Relaxed point defects in AgBiO2 (P21/m)

Each is one defect in a periodic cell, named by the atoms that it adds and removes. Nearby atoms may have rearranged, and its site needn't be the most stable one. Unless it was free, the lattice is the bulk crystal's, which may come from another functional.

One O vacancy (Ag12Bi12O23, charge +2), loosely relaxed in r2SCAN+rVV10:
47
Lattice="6.5582 -7.0366 -0.0769 2.8867 7.0366 -6.058 3.6715 7.0366 5.9811" pbc="T T T"
Ag 9.052 0.865 -5.03
Bi 5.913 2.605 -4.567
Bi 5.767 6.13 -4.419
O 4.51 4.428 -4.21
O 4.407 7.892 -4.181
Bi 3.48 0.864 -1.996
O 4.986 6.093 -1.974
O 5.02 9.646 -2.021
O 4.912 2.471 -1.657
Bi 10.185 4.41 -1.729
Bi 3.595 7.896 -1.67
O 4.915 -0.697 -1.627
Bi 3.578 4.341 -1.539
Ag 6.934 2.61 -1.259
Ag 6.95 -4.523 -1.17
Ag 6.897 6.085 -1.181
Ag 6.909 9.697 -1.186
Ag 6.863 -0.693 -1.02
O 8.86 -0.92 -0.593
O 8.9 2.667 -0.644
O 8.876 6.127 -0.622
O 8.88 9.727 -0.602
O 2.381 -0.748 -0.487
O 2.383 2.451 -0.496
O 10.836 4.407 0.333
O 10.76 7.926 0.333
O 4.234 7.885 0.396
O 4.259 -2.689 0.514
O 4.234 4.401 0.511
Ag 6.061 1.27 0.948
Ag 6.214 7.892 0.924
Ag 6.263 -2.75 0.997
Ag 6.223 4.345 1.033
Ag 6.256 11.484 0.993
Bi 9.56 6.125 1.403
Bi 9.524 -0.84 1.464
Bi 9.492 2.633 1.469
Bi 2.899 2.607 1.622
O 8.204 -2.734 1.732
O 8.064 0.913 1.727
O 8.144 4.396 1.771
O 8.106 7.888 1.772
O 8.682 -0.836 4.064
O 8.68 2.636 4.098
Bi 7.301 0.893 4.258
Bi 7.306 4.424 4.425
Ag 4.062 6.248 4.886

One O vacancy (Ag12Bi12O23, charge +1, atomic moments summing to 0.6 μB), loosely relaxed in r2SCAN+rVV10:
47
Lattice="6.5582 -7.0366 -0.0769 2.8867 7.0366 -6.058 3.6715 7.0366 5.9811" pbc="T T T"
Ag 9.089 0.862 -5.028
Bi 5.914 2.622 -4.55
Bi 5.803 6.144 -4.45
O 4.507 4.402 -4.218
O 4.456 7.896 -4.21
Bi 3.501 0.875 -2.007
O 4.993 6.113 -1.951
O 5.015 9.665 -1.964
O 4.927 -0.739 -1.766
O 4.916 2.515 -1.798
Bi 10.184 4.401 -1.719
Bi 3.596 7.908 -1.651
Bi 3.589 4.371 -1.583
Ag 6.953 -4.498 -1.16
Ag 6.909 6.118 -1.183
Ag 6.926 9.681 -1.198
Ag 6.867 2.485 -1.102
Ag 6.85 -0.652 -1.019
O 8.861 -0.882 -0.597
O 8.873 2.641 -0.614
O 8.884 6.144 -0.608
O 8.891 9.701 -0.6
O 2.401 -0.753 -0.515
O 2.398 2.472 -0.524
O 10.832 4.415 0.344
O 4.246 7.907 0.399
O 10.793 7.918 0.352
O 4.262 -2.678 0.471
O 4.235 4.41 0.469
Ag 6.221 7.909 0.927
Ag 6.253 -2.674 0.986
Ag 6.221 4.353 1.024
Ag 6.257 11.454 0.986
Ag 5.864 1.041 1.175
Bi 9.57 6.124 1.422
Bi 9.502 -0.836 1.477
Bi 9.471 2.612 1.483
Bi 2.933 2.635 1.588
O 8.177 -2.659 1.733
O 8.062 0.9 1.716
O 8.146 4.405 1.773
O 8.12 7.903 1.758
O 8.688 -0.862 4.073
O 8.686 2.641 4.087
Bi 7.301 0.884 4.287
Bi 7.304 4.417 4.386
Ag 4.071 6.232 4.889

One Ag vacancy (Ag11Bi12O24, charge -1), loosely relaxed in r2SCAN+rVV10:
47
Lattice="6.5582 -7.0366 -0.0769 2.8867 7.0366 -6.058 3.6715 7.0366 5.9811" pbc="T T T"
Bi 5.904 2.619 -4.531
Bi 5.8 6.171 -4.453
O 4.453 4.382 -4.212
O 4.508 7.91 -4.141
O 4.972 -0.859 -1.893
O 4.968 2.614 -1.874
O 4.954 6.13 -1.934
O 4.969 9.684 -1.928
Bi 10.158 4.419 -1.735
Bi 3.606 7.912 -1.735
Bi 3.579 0.872 -1.602
Bi 3.577 4.364 -1.629
Ag 6.9 -0.859 -1.179
Ag 6.898 2.638 -1.166
Ag 6.871 6.131 -1.169
Ag 6.889 9.693 -1.181
Ag 6.859 -4.488 -1.077
O 8.873 -0.9 -0.612
O 8.879 2.664 -0.62
O 8.845 6.119 -0.596
O 8.857 9.716 -0.598
O 2.302 -0.872 -0.485
O 2.289 2.615 -0.474
O 10.811 4.411 0.332
O 4.271 -2.68 0.405
O 4.267 4.43 0.413
O 4.262 7.912 0.361
O 10.743 7.915 0.372
O 4.238 0.878 0.461
Ag 6.234 -2.593 1
Ag 6.216 0.873 1.014
Ag 6.23 4.387 1.016
Ag 6.223 7.923 0.99
Ag 6.219 11.399 1.009
Bi 9.565 6.198 1.446
Bi 9.521 2.641 1.454
Bi 2.987 6.162 1.525
Bi 2.927 2.597 1.6
O 8.156 0.882 1.695
O 8.142 7.923 1.742
O 8.146 -2.61 1.764
O 8.151 4.381 1.754
O 8.653 -0.859 4.091
O 8.647 2.625 4.069
Bi 7.282 4.402 4.339
Bi 7.265 0.886 4.389
Ag 3.985 6.242 4.982

One Bi vacancy (Ag12Bi11O24, charge -3), relaxed in r2SCAN+rVV10:
47
Lattice="6.5582 -7.0366 -0.0769 2.8867 7.0366 -6.058 3.6715 7.0366 5.9811" pbc="T T T"
Ag 9.113 0.89 -5.009
Bi 5.871 2.646 -4.478
Bi 5.804 6.164 -4.434
O 4.46 4.373 -4.341
O 4.477 7.918 -4.285
O 5.214 5.863 -2.123
O 5.194 9.935 -2.078
O 4.965 -0.891 -1.879
O 4.944 2.657 -1.936
Bi 10.184 4.246 -1.754
Bi 3.598 4.554 -1.672
Bi 3.569 0.937 -1.6
Ag 6.904 -4.417 -1.209
Ag 6.898 -0.892 -1.163
Ag 6.864 2.674 -1.171
Ag 6.968 6.123 -1.172
Ag 6.952 9.684 -1.146
O 8.854 -0.933 -0.606
O 8.814 2.741 -0.579
O 2.292 -0.886 -0.535
O 2.311 2.633 -0.537
O 8.904 6.212 -0.53
O 8.9 9.61 -0.549
O 10.804 4.366 0.34
O 4.203 -2.655 0.42
O 4.259 0.879 0.417
O 4.254 4.446 0.386
O 10.826 7.934 0.391
O 4.251 7.919 0.881
Ag 6.158 -2.705 0.965
Ag 6.213 0.883 0.99
Ag 6.194 4.488 1.015
Ag 6.203 11.417 0.975
Ag 6.251 7.896 1.123
Bi 9.533 -0.853 1.402
Bi 9.53 2.591 1.409
Bi 9.531 6.132 1.518
Bi 2.891 2.654 1.63
O 8.037 -2.726 1.7
O 8.111 0.873 1.748
O 8.062 4.536 1.836
O 8.214 7.911 1.767
O 8.611 -0.886 4.108
O 8.627 2.628 4.099
Bi 7.251 4.413 4.328
Bi 7.261 0.838 4.374
Ag 3.993 6.167 4.866

One interstitial O atom (Ag12Bi12O25, charge -1, atomic moments summing to 0.9 μB), loosely relaxed in r2SCAN+rVV10:
49
Lattice="6.5582 -7.0366 -0.0769 2.8867 7.0366 -6.058 3.6715 7.0366 5.9811" pbc="T T T"
Ag 9.161 0.783 -5.124
Bi 5.865 2.629 -4.522
Bi 5.927 6.149 -4.519
O 4.52 4.414 -4.275
O 4.507 7.865 -4.262
O 4.933 -0.902 -1.95
O 4.998 2.657 -1.927
O 4.945 6.155 -1.926
O 4.992 9.627 -1.866
Bi 10.208 4.383 -1.761
Bi 3.594 0.877 -1.683
Bi 10.101 0.859 -1.739
Bi 3.563 4.396 -1.676
Ag 6.908 -4.4 -1.191
Ag 6.857 -0.917 -1.24
Ag 6.881 6.166 -1.192
Ag 6.896 2.768 -1.137
Ag 6.884 9.544 -1.078
O 8.838 -0.895 -0.794
O 8.891 2.701 -0.609
O 8.864 6.168 -0.628
O 8.882 9.632 -0.596
O 2.355 -0.878 -0.517
O 2.316 2.618 -0.522
O 10.87 4.472 0.303
O 10.855 7.906 0.303
O 4.238 -2.638 0.395
O 4.271 0.838 0.381
O 4.179 4.433 0.4
O 4.163 7.861 0.413
Ag 6.288 11.548 0.923
Ag 6.201 -2.718 0.991
Ag 6.233 0.931 0.953
Ag 6.156 4.534 1.074
Ag 6.147 7.756 1.098
Bi 9.526 6.17 1.426
Bi 2.962 2.614 1.55
Bi 9.513 2.675 1.477
Bi 2.978 6.154 1.52
O 8.143 4.426 1.724
O 8.141 7.924 1.733
O 8.067 -2.841 1.811
O 8.093 1.068 1.783
O 5.001 6.151 2.72
O 8.704 -0.855 3.989
O 8.662 2.667 4.053
Bi 7.306 0.901 4.28
Bi 7.225 4.418 4.296
Ag 4.1 6.189 4.74

One interstitial Ag atom (Ag13Bi12O24, charge +1), loosely relaxed in r2SCAN+rVV10:
49
Lattice="6.5582 -7.0366 -0.0769 2.8867 7.0366 -6.058 3.6715 7.0366 5.9811" pbc="T T T"
Ag 9.154 0.88 -5.051
Bi 5.812 6.157 -4.554
Bi 5.913 2.636 -4.508
O 4.512 4.405 -4.25
O 4.52 7.92 -4.247
Ag 8.421 6.152 -3.345
O 5.031 -0.89 -1.926
O 5.049 2.657 -1.921
O 5.052 6.159 -1.945
O 5.039 9.675 -1.905
Bi 3.67 0.89 -1.672
Bi 3.653 4.398 -1.655
Bi 10.252 4.379 -1.674
Bi 3.65 7.914 -1.644
Ag 6.98 -4.45 -1.223
Ag 6.952 -0.891 -1.182
Ag 6.98 2.704 -1.222
Ag 6.963 9.661 -1.168
Ag 6.914 6.161 -1.067
O 2.371 -0.882 -0.568
O 8.923 -0.877 -0.61
O 8.938 2.656 -0.608
O 8.937 9.652 -0.598
O 2.378 2.637 -0.535
O 8.902 6.151 -0.55
O 4.307 -2.662 0.408
O 4.306 0.896 0.403
O 4.296 4.416 0.423
O 10.845 4.398 0.389
O 4.296 7.898 0.426
O 10.848 7.912 0.394
Ag 6.294 -2.766 0.913
Ag 6.291 0.995 0.903
Ag 6.256 4.368 1.031
Ag 6.257 7.94 1.037
Ag 6.262 11.432 1.002
Bi 3.029 2.64 1.533
Bi 9.567 2.639 1.478
Bi 3.007 6.159 1.53
Bi 9.549 6.15 1.519
O 8.177 -2.66 1.727
O 8.167 0.895 1.724
O 8.179 4.377 1.768
O 8.185 7.928 1.766
O 8.706 -0.88 4.095
O 8.716 2.612 4.066
Bi 7.328 4.388 4.322
Bi 7.353 0.886 4.388
Ag 4.069 6.161 4.87

One interstitial Bi atom (Ag12Bi13O24, charge +3), loosely relaxed in r2SCAN+rVV10:
49
Lattice="6.5582 -7.0366 -0.0769 2.8867 7.0366 -6.058 3.6715 7.0366 5.9811" pbc="T T T"
Ag 9.001 0.856 -5.029
Bi 5.755 6.136 -4.647
Bi 5.802 2.669 -4.461
O 4.351 4.432 -4.188
O 4.385 7.925 -4.239
Ag 7.637 6.561 -2.578
O 4.99 -0.85 -1.929
O 4.954 9.721 -1.883
O 5.029 2.598 -1.812
Bi 3.625 0.885 -1.688
Bi 10.09 4.344 -1.676
O 5.419 6.171 -1.636
Bi 3.666 4.361 -1.546
Bi 3.66 7.872 -1.549
Ag 6.934 -0.879 -1.199
Ag 6.909 9.815 -1.202
Ag 6.923 -4.353 -1.107
Ag 6.968 2.406 -1.146
O 2.226 -0.907 -0.613
O 8.952 2.435 -0.559
O 8.868 9.727 -0.584
O 8.893 -0.897 -0.518
O 2.366 2.776 -0.503
O 8.322 6.096 -0.459
Bi 6.123 6.133 0.34
O 4.2 -2.54 0.422
O 10.671 4.454 0.419
O 10.674 7.845 0.419
O 4.155 0.817 0.452
O 4.452 4.526 0.487
O 4.47 7.746 0.467
Ag 6.145 -2.559 1.043
Ag 6.104 0.643 1.079
Ag 6.099 11.637 1.061
Ag 6.118 8.933 1.348
Ag 6.096 3.356 1.38
Bi 9.398 6.164 1.474
Bi 9.36 -0.91 1.613
Bi 2.841 2.587 1.614
Bi 9.459 2.619 1.574
O 8.042 -2.667 1.837
O 8.025 0.855 1.844
O 8.064 4.215 1.808
O 8.056 8.045 1.83
O 8.528 -0.909 4.12
O 8.661 2.592 4.13
Bi 7.256 4.412 4.334
Bi 7.277 0.939 4.381
Ag 3.921 6.151 4.855

One interstitial Bi atom (Ag12Bi13O24, charge +2, atomic moments summing to 0.7 μB), loosely relaxed in r2SCAN+rVV10:
49
Lattice="6.5582 -7.0366 -0.0769 2.8867 7.0366 -6.058 3.6715 7.0366 5.9811" pbc="T T T"
Ag 9.025 0.831 -5.027
Bi 5.791 6.125 -4.61
Bi 5.792 2.679 -4.418
O 4.395 7.901 -4.258
O 4.321 4.375 -4.172
Ag 7.388 7.485 -2.434
O 5.019 -0.855 -1.95
O 4.956 9.769 -1.866
O 5.032 2.549 -1.842
Bi 3.612 0.864 -1.707
Bi 10.058 4.371 -1.715
O 5.514 6.084 -1.688
Bi 3.753 4.356 -1.563
Bi 3.686 7.874 -1.504
Ag 6.94 -4.346 -1.163
Ag 6.971 -0.848 -1.232
Ag 6.939 9.947 -1.213
Ag 6.905 2.371 -0.969
O 2.223 -0.947 -0.594
O 8.954 2.392 -0.566
O 2.384 2.75 -0.583
O 8.426 6.192 -0.576
O 8.91 9.752 -0.558
O 8.935 -0.881 -0.532
Bi 6.228 5.969 0.3
O 4.229 -2.537 0.426
O 4.136 0.791 0.41
O 10.643 4.493 0.389
O 4.564 7.639 0.445
O 4.6 4.43 0.46
O 10.699 7.821 0.47
Ag 6.18 -2.553 0.983
Ag 6.103 0.476 1.11
Ag 6.07 11.617 1.074
Ag 6.082 8.92 1.328
Bi 9.388 6.199 1.4
Bi 9.409 -0.91 1.61
Bi 2.82 2.575 1.56
Bi 9.346 2.682 1.564
O 7.821 4.164 1.6
O 8.052 -2.622 1.791
O 8.082 0.818 1.841
O 8.059 8.064 1.792
Ag 5.771 3.017 2.004
O 8.554 -0.965 4.068
O 8.672 2.654 4.095
Bi 7.298 0.94 4.386
Bi 7.256 4.432 4.354
Ag 3.925 6.08 4.86

O in place of one Ag atom (Ag11Bi12O25, charge +1, atomic moments summing to 1.8 μB), loosely relaxed in r2SCAN+rVV10:
48
Lattice="6.5582 -7.0366 -0.0769 2.8867 7.0366 -6.058 3.6715 7.0366 5.9811" pbc="T T T"
O 9.694 0.912 -5.34
Bi 5.896 6.014 -4.58
Bi 5.902 2.534 -4.519
O 4.126 7.946 -4.43
O 4.491 4.351 -4.203
O 4.985 9.616 -1.96
O 4.981 -0.869 -1.851
O 4.968 2.643 -1.872
O 4.954 6.164 -1.897
Bi 3.612 0.879 -1.659
Bi 3.605 4.412 -1.699
Bi 10.176 4.371 -1.731
Bi 10.096 0.883 -1.635
Ag 6.92 -0.856 -1.155
Ag 6.901 2.648 -1.15
Ag 6.872 6.098 -1.166
Ag 6.896 9.669 -1.198
Ag 6.835 -4.423 -1.06
O 8.899 -0.862 -0.56
O 8.879 2.628 -0.562
O 8.845 6.069 -0.599
O 8.868 9.725 -0.586
O 2.27 -0.879 -0.514
O 2.28 2.653 -0.535
O 10.826 4.364 0.343
O 4.203 0.893 0.448
O 10.689 7.865 0.366
O 4.232 -2.564 0.471
O 4.229 4.356 0.451
O 4.251 7.944 0.458
Ag 6.232 -2.53 1.033
Ag 6.193 0.891 1.019
Ag 6.216 4.362 1.036
Ag 6.244 7.918 0.993
Ag 6.244 11.347 1.012
Bi 9.59 6.161 1.434
Bi 9.503 -0.806 1.54
Bi 9.514 2.673 1.521
Bi 3.038 2.776 1.454
O 8.169 -2.578 1.737
O 8.129 0.905 1.753
O 8.12 4.368 1.799
O 8.155 7.894 1.775
O 8.623 -0.871 4.089
O 8.606 2.645 4.173
Bi 7.27 4.404 4.302
Bi 7.201 0.869 4.397
Ag 3.935 6.214 5.003

O in place of one Ag atom (Ag11Bi12O25, charge -1), loosely relaxed in r2SCAN+rVV10:
48
Lattice="6.5582 -7.0366 -0.0769 2.8867 7.0366 -6.058 3.6715 7.0366 5.9811" pbc="T T T"
O 8.487 0.885 -5.24
Bi 5.87 2.624 -4.502
Bi 5.882 6.145 -4.457
O 4.496 4.349 -4.217
O 4.605 7.874 -4.11
O 4.97 -0.907 -1.913
O 4.962 2.596 -1.897
O 4.968 6.099 -1.929
O 4.986 9.666 -1.94
Bi 10.194 4.429 -1.753
Bi 3.624 7.892 -1.79
Bi 3.571 0.833 -1.597
Bi 3.574 4.351 -1.625
Ag 6.898 -0.91 -1.179
Ag 6.899 2.628 -1.193
Ag 6.904 6.137 -1.194
Ag 6.907 9.617 -1.186
Ag 6.833 -4.563 -1.014
O 8.871 -0.919 -0.595
O 8.876 2.637 -0.637
O 8.884 6.164 -0.619
O 8.875 9.643 -0.596
O 2.346 -0.907 -0.462
O 2.309 2.597 -0.462
O 10.837 4.388 0.318
O 4.265 7.904 0.345
O 10.75 7.915 0.276
O 4.289 -2.733 0.404
O 4.273 0.856 0.449
O 4.284 4.414 0.409
Ag 6.258 -2.655 1.009
Ag 6.252 0.863 0.975
Ag 6.256 4.392 0.985
Ag 6.226 7.886 0.985
Ag 6.258 11.373 0.98
Bi 9.57 2.617 1.403
Bi 3.02 6.135 1.528
Bi 9.537 6.14 1.464
Bi 2.97 2.584 1.606
O 8.168 0.865 1.735
O 8.184 4.392 1.714
O 8.148 7.885 1.738
O 8.177 -2.633 1.777
O 8.637 2.599 4.014
O 8.658 -0.837 4.052
Bi 7.284 0.863 4.161
Bi 7.252 4.366 4.364
Ag 3.903 6.602 5.413

O in place of one Ag atom (Ag11Bi12O25, charge -3), loosely relaxed in r2SCAN+rVV10:
48
Lattice="6.5582 -7.0366 -0.0769 2.8867 7.0366 -6.058 3.6715 7.0366 5.9811" pbc="T T T"
Bi 5.817 6.208 -4.612
Bi 5.876 2.628 -4.496
O 4.434 7.956 -4.371
O 4.547 4.356 -4.258
O 7.981 -1.478 -3.326
O 4.99 2.628 -1.953
O 4.975 6.211 -1.99
O 5.046 9.661 -2.009
O 4.94 -0.832 -1.935
Bi 3.604 0.906 -1.752
Bi 10.201 4.464 -1.842
Bi 3.603 7.944 -1.755
Bi 3.519 4.491 -1.721
Ag 6.961 -0.826 -1.307
Ag 6.917 6.179 -1.289
Ag 6.885 -4.339 -1.167
Ag 6.899 2.61 -1.21
Ag 6.955 9.682 -1.214
O 8.907 6.127 -0.835
O 8.95 -0.85 -0.589
O 2.198 -0.849 -0.552
O 8.865 2.616 -0.639
O 2.306 2.714 -0.572
O 8.935 9.675 -0.603
O 10.803 4.394 0.227
O 10.973 7.783 0.267
O 4.307 7.931 0.314
O 4.29 -2.579 0.36
O 4.254 0.924 0.352
O 4.291 4.439 0.381
Ag 6.273 -2.454 0.911
Ag 6.25 0.802 0.922
Ag 6.266 4.393 0.943
Ag 6.259 7.991 0.935
Ag 6.255 11.391 0.975
Bi 9.519 2.633 1.43
Bi 2.947 2.612 1.492
Bi 9.874 6.091 1.452
Bi 3.08 6.166 1.53
O 8.192 -2.561 1.688
O 8.183 0.848 1.691
O 8.153 4.298 1.74
O 8.113 8.091 1.778
O 8.71 -0.89 4.03
O 8.667 2.681 4.04
Bi 7.31 0.829 4.321
Bi 7.266 4.422 4.302
Ag 3.699 7.023 5.912

O in place of one Ag atom (Ag11Bi12O25, charge -2, atomic moments summing to 0.9 μB), loosely relaxed in r2SCAN+rVV10:
48
Lattice="6.5582 -7.0366 -0.0769 2.8867 7.0366 -6.058 3.6715 7.0366 5.9811" pbc="T T T"
Bi 5.807 6.212 -4.611
Bi 5.865 2.651 -4.514
O 4.429 7.962 -4.361
O 4.487 4.373 -4.25
O 7.905 -1.645 -3.247
O 5.015 -0.848 -1.979
O 5.015 2.615 -1.959
O 4.987 6.215 -1.982
O 5.038 9.682 -1.988
Bi 10.211 4.471 -1.84
Bi 3.612 7.951 -1.756
Bi 3.621 0.894 -1.727
Bi 3.581 4.456 -1.695
Ag 6.993 -0.898 -1.331
Ag 6.921 6.179 -1.276
Ag 6.904 -4.343 -1.182
Ag 6.922 2.635 -1.212
Ag 6.934 9.723 -1.181
O 8.904 6.136 -0.782
O 8.937 -0.865 -0.612
O 2.202 -0.826 -0.557
O 8.891 2.642 -0.65
O 2.334 2.666 -0.583
O 8.915 9.725 -0.613
O 10.804 4.42 0.251
O 10.956 7.819 0.266
O 4.293 7.916 0.322
O 4.298 -2.564 0.354
O 4.285 0.884 0.355
O 4.294 4.44 0.397
Ag 6.268 -2.487 0.927
Ag 6.274 0.789 0.892
Ag 6.268 4.406 0.947
Ag 6.251 7.963 0.932
Ag 6.2 11.453 1.031
Bi 9.531 2.642 1.418
Bi 9.715 6.128 1.408
Bi 2.942 2.609 1.495
Bi 3.068 6.169 1.532
O 8.191 -2.585 1.679
O 8.186 0.854 1.667
O 8.168 4.332 1.717
O 8.129 8.063 1.733
O 8.713 -0.87 4.033
O 8.674 2.684 4.029
Bi 7.32 0.85 4.319
Bi 7.288 4.423 4.296
Ag 3.699 7.039 5.884

O in place of one Bi atom (Ag12Bi11O25, charge -1), loosely relaxed in r2SCAN+rVV10:
48
Lattice="6.5582 -7.0366 -0.0769 2.8867 7.0366 -6.058 3.6715 7.0366 5.9811" pbc="T T T"
Ag 9.098 0.866 -5.017
Bi 5.847 6.189 -4.569
Bi 5.885 2.675 -4.421
O 4.474 7.913 -4.335
O 4.492 4.411 -4.196
O 5.303 10.06 -2.091
O 4.909 -0.877 -2.004
O 4.941 2.633 -1.898
Bi 10.195 4.253 -1.754
Bi 3.577 0.908 -1.692
O 4.932 6.301 -1.665
Bi 3.441 4.435 -1.498
Ag 6.901 -4.414 -1.187
Ag 6.813 -0.898 -1.222
Ag 6.881 2.614 -1.195
O 4.348 7.552 -1.221
Ag 7.046 9.836 -1.156
Ag 6.93 6.159 -1.14
O 8.835 2.7 -0.62
O 8.889 6.152 -0.573
O 8.708 -1.099 -0.522
O 2.283 -0.936 -0.549
O 2.317 2.698 -0.528
O 8.96 9.67 -0.507
O 4.402 7.639 0.226
O 4.249 -2.583 0.403
O 4.217 0.796 0.366
O 10.821 4.375 0.365
O 10.806 7.885 0.386
O 4.241 4.398 0.501
Ag 6.327 7.965 0.942
Ag 6.21 -2.641 0.968
Ag 6.169 0.852 0.962
Ag 6.238 4.339 1.011
Ag 6.226 11.409 1.071
Bi 9.47 2.605 1.376
Bi 9.415 -0.92 1.472
Bi 9.567 6.143 1.462
O 8.103 -2.683 1.744
O 8.069 0.875 1.714
Bi 2.926 2.619 1.674
O 8.179 4.326 1.768
O 8.206 7.966 1.797
O 8.6 -0.873 4.039
O 8.653 2.6 4.054
Bi 7.261 4.368 4.324
Bi 7.256 0.845 4.362
Ag 3.961 6.124 4.889

O in place of one Bi atom (Ag12Bi11O25, charge -3), loosely relaxed in r2SCAN+rVV10:
48
Lattice="6.5582 -7.0366 -0.0769 2.8867 7.0366 -6.058 3.6715 7.0366 5.9811" pbc="T T T"
Ag 9.073 1.01 -5.055
Bi 5.74 6.254 -4.484
Bi 5.838 2.699 -4.437
O 4.44 4.398 -4.335
O 4.653 6.568 -2.46
O 5.177 9.922 -2.074
O 5.482 5.402 -1.977
O 4.932 -0.851 -1.879
O 4.929 2.614 -1.945
Bi 10.174 4.253 -1.724
Bi 3.554 0.954 -1.625
Bi 3.465 4.533 -1.578
Ag 6.918 -4.329 -1.229
Ag 6.831 2.674 -1.151
Ag 6.845 -0.87 -1.113
Ag 7.143 6.037 -1.07
Ag 6.937 9.69 -1.136
O 2.34 2.777 -0.59
O 8.78 2.765 -0.556
O 8.787 -0.959 -0.528
O 2.266 -0.9 -0.55
O 9.033 6.225 -0.472
O 8.881 9.639 -0.533
O 4.193 -2.633 0.428
O 4.226 0.913 0.407
O 10.805 4.339 0.372
O 10.791 7.983 0.434
O 4.226 4.504 0.453
O 4.229 7.929 0.909
Ag 6.138 -2.698 0.999
Ag 6.172 0.916 1.015
Ag 6.191 11.399 1.012
Ag 6.178 4.51 1.068
Ag 6.236 7.877 1.12
Bi 9.504 2.614 1.428
Bi 9.495 -0.814 1.475
O 1.583 1.043 1.487
Bi 9.558 6.17 1.593
O 8.016 -2.697 1.745
Bi 2.899 2.724 1.653
O 8.069 0.899 1.773
O 8.074 4.577 1.85
O 8.205 7.907 1.768
O 8.597 -0.867 4.121
O 8.629 2.643 4.117
Bi 7.234 4.415 4.348
Bi 7.256 0.867 4.411
Ag 3.965 6.168 4.89

O in place of one Bi atom (Ag12Bi11O25, charge -5), loosely relaxed in r2SCAN+rVV10:
48
Lattice="6.5582 -7.0366 -0.0769 2.8867 7.0366 -6.058 3.6715 7.0366 5.9811" pbc="T T T"
Ag 9.097 0.738 -4.857
Bi 5.929 2.672 -4.385
Bi 5.828 6.238 -4.414
O 4.549 4.39 -4.262
O 4.53 7.985 -4.338
O 8.395 -1.225 -3.183
O 5.112 6.19 -2.128
O 5.256 10.031 -2.077
O 5.139 2.527 -2.003
O 4.969 -0.836 -1.888
Bi 3.414 4.92 -1.759
Bi 10.176 4.253 -1.727
Bi 3.655 1.019 -1.633
Ag 6.984 -0.714 -1.275
Ag 6.894 6.202 -1.153
Ag 6.9 -4.519 -1.073
Ag 6.973 2.586 -1.127
Ag 7.002 9.82 -1.099
O 8.861 6.173 -0.557
O 2.296 -0.882 -0.509
O 8.92 -0.759 -0.464
O 2.341 2.672 -0.538
O 8.903 2.698 -0.517
O 8.955 9.674 -0.496
O 10.805 4.386 0.329
O 4.281 -2.572 0.433
O 4.307 0.917 0.415
O 10.813 7.881 0.42
O 4.274 4.536 0.522
Ag 6.254 -2.526 0.899
Ag 6.269 0.843 1.015
O 4.326 7.949 0.993
Ag 6.22 4.471 1.066
Ag 6.322 7.99 1.141
Ag 6.232 11.459 1.059
Bi 9.561 2.622 1.5
Bi 9.624 6.119 1.523
Bi 2.974 2.727 1.565
Bi 3.071 6.197 1.601
O 8.11 -2.649 1.686
O 8.273 7.984 1.749
O 8.147 0.918 1.848
O 8.094 4.45 1.857
O 8.582 -0.873 4.157
O 8.637 2.611 4.185
Bi 7.232 0.858 4.421
Bi 7.288 4.453 4.376
Ag 3.981 6.173 4.919

O in place of one Bi atom (Ag12Bi11O25, charge -4, atomic moments summing to 0.9 μB), loosely relaxed in r2SCAN+rVV10:
48
Lattice="6.5582 -7.0366 -0.0769 2.8867 7.0366 -6.058 3.6715 7.0366 5.9811" pbc="T T T"
Ag 9.14 0.96 -4.998
Bi 5.881 2.692 -4.401
Bi 5.807 6.225 -4.4
O 4.459 4.426 -4.271
O 4.511 7.998 -4.285
O 8.045 -1.804 -3.072
O 5.209 6.037 -2.109
O 5.243 10.057 -2.054
O 5.041 -0.841 -1.88
O 5.055 2.62 -1.94
Bi 10.171 4.307 -1.744
Bi 3.652 0.991 -1.605
Bi 3.569 4.692 -1.645
Ag 6.962 -4.371 -1.191
Ag 7.023 -0.866 -1.23
Ag 6.979 6.198 -1.172
Ag 6.929 2.686 -1.128
Ag 6.977 9.868 -1.069
O 8.923 6.239 -0.561
O 2.3 -0.858 -0.508
O 8.95 -0.842 -0.526
O 2.379 2.675 -0.519
O 8.873 2.765 -0.55
O 8.929 9.709 -0.501
O 10.791 4.419 0.336
O 4.273 -2.583 0.448
O 4.319 0.9 0.43
O 10.844 7.996 0.419
O 4.299 4.5 0.507
O 4.304 7.955 0.901
Ag 6.234 -2.606 0.963
Ag 6.285 0.825 0.967
Ag 6.251 4.523 1.061
Ag 6.296 7.977 1.131
Ag 6.163 11.498 1.102
Bi 9.566 2.628 1.455
Bi 2.97 2.717 1.622
Bi 9.616 6.134 1.551
Bi 3.064 6.223 1.564
O 8.12 -2.656 1.689
O 8.156 0.897 1.785
O 8.233 8.009 1.786
O 8.123 4.512 1.86
O 8.67 2.662 4.14
O 8.602 -0.838 4.153
Bi 7.259 0.891 4.422
Bi 7.317 4.463 4.371
Ag 3.993 6.168 4.915

Ag in place of one O atom (Ag13Bi12O23, charge +1), loosely relaxed in r2SCAN+rVV10:
48
Lattice="6.5582 -7.0366 -0.0769 2.8867 7.0366 -6.058 3.6715 7.0366 5.9811" pbc="T T T"
Ag 9.069 0.817 -5.075
Bi 5.884 2.602 -4.547
Bi 5.779 6.115 -4.478
O 4.425 7.849 -4.263
O 4.469 4.362 -4.224
Bi 3.515 0.837 -2.035
O 4.993 6.135 -1.996
O 4.974 9.691 -1.989
O 4.942 -0.822 -1.811
O 4.917 2.466 -1.825
Bi 3.605 4.358 -1.661
Bi 10.137 4.393 -1.749
Bi 3.575 7.901 -1.684
Ag 6.937 -0.862 -1.302
Ag 6.914 6.185 -1.255
Ag 6.902 -4.466 -1.219
Ag 6.876 9.688 -1.19
Ag 6.825 2.386 -1.014
O 8.892 -0.905 -0.677
O 2.347 2.482 -0.657
O 2.399 -0.781 -0.554
O 8.845 2.615 -0.626
O 8.876 6.16 -0.64
O 8.854 9.676 -0.597
O 10.798 4.399 0.316
O 4.194 -2.703 0.44
O 4.226 4.409 0.387
O 4.24 7.912 0.363
O 10.775 7.913 0.361
Ag 6.165 -2.593 0.934
Ag 5.936 0.325 0.943
Ag 6.215 4.441 0.937
Ag 6.207 7.892 0.915
Ag 6.221 11.444 0.976
Bi 9.528 -0.84 1.439
Bi 9.457 2.599 1.45
Bi 9.559 6.106 1.394
Bi 2.712 2.695 1.498
O 8.062 -2.523 1.684
O 8.121 0.831 1.682
O 8.124 4.422 1.73
O 8.101 7.874 1.743
Ag 5.35 2.289 2.509
O 8.647 2.664 4.046
O 8.7 -0.934 4.058
Bi 7.343 0.839 4.283
Bi 7.256 4.392 4.348
Ag 4.078 6.174 4.857
